Relaxed surfaces of HfMo6S14Br2I4Cl6 (C2/m)

Miller indices refer to the conventional cell with roughly a = 21.8 Å, b = 12.9 Å, c = 9.6 Å, beta = 139.0°. A slab's termination, or an adsorbate's site, needn't be the most stable one. Unless it was free, the lattice is the bulk crystal's, which may come from another functional.

A (13-2) slab (8 Br, 24 Cl, 4 Hf, 16 I, 24 Mo and 56 S atoms), relaxed in r2SCAN+D4 with the first 90 atoms held:
132
Lattice="9.7175 0 0 -1.9516 32.2737 0 0 0 31.22" pbc="T T F"
Cl 8.844 4.588 11.936
S 2.712 15.668 11.918
S 3.819 31.184 11.934
Mo 0.173 20.894 12.047
Cl 7.433 15.857 12.306
S 7.513 20.651 12.256
S 8.5 12 12.546
Mo 3.994 28.754 12.489
S 0.808 15.806 12.583
Cl 8.867 1.265 12.689
Br 0.257 25.916 12.652
Hf 7.153 3.021 12.79
S 0.971 9.505 12.766
S 1.665 28.812 12.815
Cl 5.438 4.778 12.891
Br 2.379 12.4 12.929
S 1.828 22.51 12.997
S 3.853 26.316 13.034
Mo 8.359 9.563 13.091
I 6.785 28.895 13.14
S 4.84 17.665 13.325
Cl 4.92 22.459 13.275
Mo 2.463 17.423 13.533
Cl 5.461 1.455 13.644
S 8.535 7.132 13.646
S -0.076 22.648 13.662
S 4.859 14.505 14.038
I 2.562 6.863 14.082
Mo 2.483 14.785 14.132
Mo 0.42 11.226 14.268
I 0.341 19.149 14.318
S 7.762 11.506 14.362
S 2.979 3.363 14.738
S 4.086 18.879 14.754
Cl 7.16 24.556 14.756
Mo 0.44 8.589 14.867
Cl 7.701 3.552 15.125
S 7.781 8.346 15.075
Mo 4.262 16.448 15.309
I 3.885 29.389 15.26
S 1.075 3.501 15.403
S 6.816 31.969 15.366
Br 0.525 13.611 15.472
Cl 7.183 21.233 15.509
S 1.932 16.506 15.634
Hf 5.469 22.99 15.61
S -0.713 29.473 15.586
Br 2.647 0.095 15.748
Cl 3.754 24.746 15.711
S 2.096 10.205 15.817
S 4.121 14.011 15.854
Mo 6.676 29.531 15.911
I 7.053 16.59 15.959
S 5.108 5.36 16.145
Cl 5.188 10.154 16.095
Mo 2.731 5.117 16.353
S 0.192 10.343 16.482
Cl 3.777 21.423 16.464
S 6.851 27.101 16.466
S 5.127 2.2 16.858
I 0.878 26.831 16.902
Mo 2.751 2.48 16.952
I 0.609 6.843 17.138
Mo -1.263 31.195 17.088
S 6.078 31.475 17.182
S 4.354 6.573 17.574
Cl 7.428 12.251 17.576
S 1.295 23.332 17.558
Mo -1.244 28.557 17.687
Cl 6.017 23.52 17.945
S 6.097 28.314 17.895
Mo 4.529 4.143 18.129
I 4.152 17.084 18.08
S 7.084 19.663 18.186
S -0.609 23.469 18.223
Br 0.792 1.306 18.291
Cl 7.451 8.928 18.329
Hf 5.736 10.685 18.43
S -0.445 17.168 18.405
S 2.2 4.201 18.454
Cl 4.022 12.441 18.531
Br 0.963 20.063 18.568
S 0.412 30.174 18.637
S 4.389 1.706 18.674
Mo 6.943 17.226 18.731
S 3.424 25.329 18.964
Mo 1.047 25.086 19.173
Cl 4.044 9.118 19.284
S 7.118 14.796 19.286
S -1.492 30.311 19.302
Cl 6.324 15.306 7.574
I 6.675 21.229 8.142
S 2.335 28.018 9.1
Cl -0.839 17.058 9.335
S -1.429 24.261 9.657
Cl 8.558 13.72 9.813
Hf 6.951 15.533 9.833
S 0.646 21.77 9.904
S 0.462 28.1 9.854
Cl 5.48 17.541 10.118
Br 2.131 24.705 10.11
Mo 8.078 21.821 10.289
S 4.533 29.965 10.484
Cl 6.439 2.316 10.593
I 0.467 31.735 10.64
Cl 5.166 14.061 10.675
I 7.091 9.045 10.845
Mo 2.17 29.732 10.76
S 8.286 19.383 10.854
S 4.578 26.815 11.216
I 2.308 19.187 11.264
Mo 2.201 27.076 11.32
Mo 0.151 23.513 11.433
S 7.472 23.811 11.461
S 3.452 22.108 19.68
Mo 1.057 22.443 19.77
Mo -0.984 18.895 19.902
S 6.358 19.163 20.007
I -1.109 26.785 19.951
I 5.755 4.709 20.405
S 2.651 26.512 20.425
Mo -0.95 16.24 20.455
I 0.747 14.231 20.551
Cl 6.452 11.341 20.653
S 6.404 16.015 20.738
Mo 2.874 24.078 20.9
Br -0.909 21.292 21.107
S 0.587 24.178 21.318
S 0.768 17.876 21.363
S 2.661 21.68 21.503
S 8.61 17.95 22.12
I 4.887 24.464 22.621
